Relaxed structures: I4/mmm Rb2HgO2(001) on Fm-3m SnTe(100)

5 cells of Rb2HgO2(001) on 4 of SnTe(100), with [120] along [011]; the film is strained by −1.9% and −1.9% in the plane and +1.2% along its normal. The learned potential PET-MAD placed the film on the substrate, for up to three pairs of terminations. DFT then relaxed up to 6 Å on each side of the interface, with the rest of the substrate held and the rest of the film rigid, and the same atoms of each slab alone.

The interface (15 Hg, 30 O, 30 Rb, 28 Sn and 28 Te atoms), relaxed in r2SCAN+rVV10:
131
Lattice="8.9622 0 0 0 8.9622 0 0 0 56" pbc="T T F"
Te 2.231 2.232 7.034
Te 6.712 2.232 7.034
Te 2.231 6.713 7.034
Te 6.712 6.713 7.034
Sn 0 0.02 7.138
Sn 4.481 0.02 7.138
Sn 0 4.501 7.138
Sn 4.481 4.501 7.138
Sn 2.232 2.244 10.056
Sn 6.713 2.244 10.056
Te 4.465 4.472 10.122
Te 8.946 4.472 10.122
Sn 2.232 6.725 10.056
Sn 6.713 6.725 10.056
Te 4.465 8.953 10.122
Te 8.946 8.953 10.122
Sn 0 0 13.356
Sn 4.481 0 13.356
Te 2.24 2.24 13.356
Te 6.722 2.24 13.356
Sn 0 4.481 13.356
Sn 4.481 4.481 13.356
Te 2.24 6.722 13.356
Te 6.722 6.722 13.356
Te 0 0 16.524
Te 4.481 0 16.524
Sn 2.24 2.24 16.524
Sn 6.722 2.24 16.524
Te 0 4.481 16.524
Te 4.481 4.481 16.524
Sn 2.24 6.722 16.524
Sn 6.722 6.722 16.524
Sn 0 0 19.693
Sn 4.481 0 19.693
Te 2.24 2.24 19.693
Te 6.722 2.24 19.693
Sn 0 4.481 19.693
Sn 4.481 4.481 19.693
Te 2.24 6.722 19.693
Te 6.722 6.722 19.693
Sn 6.723 2.238 22.929
Te 0.003 4.468 22.909
Te 4.48 4.467 22.906
Te 0.004 8.947 22.905
Te 4.483 8.944 22.902
Sn 2.242 2.236 22.973
Sn 2.24 6.717 23.017
Sn 6.724 6.715 22.974
Sn 0.02 0.044 25.872
Te 6.72 2.234 25.938
Sn 4.462 4.457 25.875
Sn 8.929 4.507 25.88
Sn 4.52 8.953 25.867
Te 2.244 2.231 26
Te 6.725 6.714 26.001
Te 2.242 6.713 26.052
Rb 3.204 0.449 29.504
Rb 1.463 4.027 29.498
Rb 5.028 5.847 29.505
Rb 8.604 7.589 29.498
Rb 6.816 2.237 29.607
O 0.549 1.33 30.022
O 4.119 3.146 30.02
O 7.725 4.934 30.019
O 2.334 6.72 30.039
O 5.908 8.504 30.023
Hg 0.543 1.325 31.986
Hg 4.12 3.141 31.985
Hg 7.722 4.926 31.984
Hg 2.332 6.714 32
Hg 5.906 8.502 31.988
O 0.537 1.331 33.956
O 4.122 3.126 33.954
O 7.709 4.917 33.953
O 2.33 6.71 33.97
O 5.914 8.502 33.957
Rb 3.226 0.437 34.407
Rb 6.811 2.229 34.407
Rb 1.434 4.022 34.407
Rb 5.019 5.814 34.407
Rb 8.603 7.606 34.407
Rb 0.537 1.333 36.755
Rb 4.122 3.126 36.755
Rb 7.707 4.918 36.755
Rb 2.329 6.71 36.755
Rb 5.914 8.503 36.755
O 3.224 0.436 37.207
O 6.809 2.228 37.207
O 1.432 4.021 37.207
O 5.017 5.813 37.207
O 8.601 7.605 37.207
Hg 3.224 0.436 39.192
Hg 6.809 2.228 39.192
Hg 1.431 4.021 39.192
Hg 5.016 5.813 39.192
Hg 8.601 7.605 39.192
O 3.224 0.435 41.176
O 6.809 2.227 41.176
O 1.432 4.02 41.176
O 5.017 5.812 41.176
O 8.602 7.605 41.176
Rb 0.537 1.333 41.625
Rb 4.122 3.125 41.625
Rb 7.707 4.918 41.625
Rb 2.33 6.71 41.625
Rb 5.915 8.503 41.625
Rb 3.226 0.437 43.972
Rb 6.811 2.229 43.972
Rb 1.433 4.022 43.972
Rb 5.018 5.814 43.972
Rb 8.603 7.607 43.972
O 0.536 1.332 44.424
O 4.12 3.124 44.424
O 7.705 4.917 44.424
O 2.328 6.709 44.424
O 5.913 8.502 44.424
Hg 0.537 1.335 46.393
Hg 4.122 3.127 46.393
Hg 7.707 4.919 46.393
Hg 2.329 6.712 46.393
Hg 5.914 8.504 46.393
O 0.541 1.335 48.362
O 4.126 3.128 48.362
O 7.711 4.92 48.362
O 2.334 6.713 48.362
O 5.918 8.505 48.362
Rb 3.229 0.44 48.9
Rb 6.814 2.232 48.9
Rb 1.437 4.024 48.9
Rb 5.022 5.817 48.9
Rb 8.607 7.609 48.9

The strained slab of I4/mmm Rb2HgO2(001) alone (15 Hg, 30 O and 30 Rb atoms), relaxed in r2SCAN+rVV10:
75
Lattice="8.9622 0 0 0 8.9622 0 0 0 33.6" pbc="T T F"
Rb 3.235 0.441 7.144
Rb 6.82 2.234 7.143
Rb 1.443 4.026 7.142
Rb 5.027 5.818 7.144
Rb 8.612 7.611 7.141
O 0.546 1.339 7.628
O 4.131 3.131 7.629
O 7.716 4.924 7.628
O 2.338 6.716 7.629
O 5.924 8.508 7.629
Hg 0.542 1.332 9.596
Hg 4.127 3.125 9.597
Hg 7.712 4.917 9.596
Hg 2.334 6.71 9.597
Hg 5.92 8.502 9.597
O 0.538 1.326 11.564
O 4.123 3.119 11.565
O 7.707 4.911 11.564
O 2.33 6.703 11.565
O 5.915 8.496 11.565
Rb 3.228 0.431 12.026
Rb 6.813 2.224 12.026
Rb 1.436 4.016 12.026
Rb 5.021 5.808 12.026
Rb 8.605 7.601 12.026
Rb 0.539 1.327 14.373
Rb 4.124 3.12 14.373
Rb 7.709 4.912 14.373
Rb 2.331 6.705 14.373
Rb 5.916 8.497 14.373
O 3.226 0.43 14.825
O 6.811 2.223 14.825
O 1.434 4.015 14.825
O 5.019 5.807 14.825
O 8.603 7.6 14.825
Hg 3.226 0.43 16.81
Hg 6.811 2.223 16.81
Hg 1.433 4.015 16.81
Hg 5.018 5.807 16.81
Hg 8.603 7.6 16.81
O 3.226 0.429 18.795
O 6.811 2.222 18.795
O 1.434 4.014 18.795
O 5.019 5.806 18.795
O 8.604 7.599 18.795
Rb 0.539 1.327 19.243
Rb 4.124 3.12 19.243
Rb 7.709 4.912 19.243
Rb 2.332 6.704 19.243
Rb 5.917 8.497 19.243
Rb 3.228 0.431 21.591
Rb 6.812 2.224 21.591
Rb 1.435 4.016 21.591
Rb 5.02 5.809 21.591
Rb 8.605 7.601 21.591
O 0.537 1.326 22.043
O 4.122 3.119 22.043
O 7.707 4.911 22.043
O 2.33 6.704 22.043
O 5.915 8.496 22.043
Hg 0.539 1.329 24.011
Hg 4.124 3.121 24.011
Hg 7.708 4.914 24.011
Hg 2.331 6.706 24.011
Hg 5.916 8.499 24.011
O 0.543 1.33 25.98
O 4.128 3.122 25.98
O 7.713 4.915 25.98
O 2.336 6.707 25.98
O 5.92 8.499 25.98
Rb 3.231 0.434 26.519
Rb 6.816 2.226 26.519
Rb 1.439 4.019 26.519
Rb 5.024 5.811 26.519
Rb 8.609 7.604 26.519
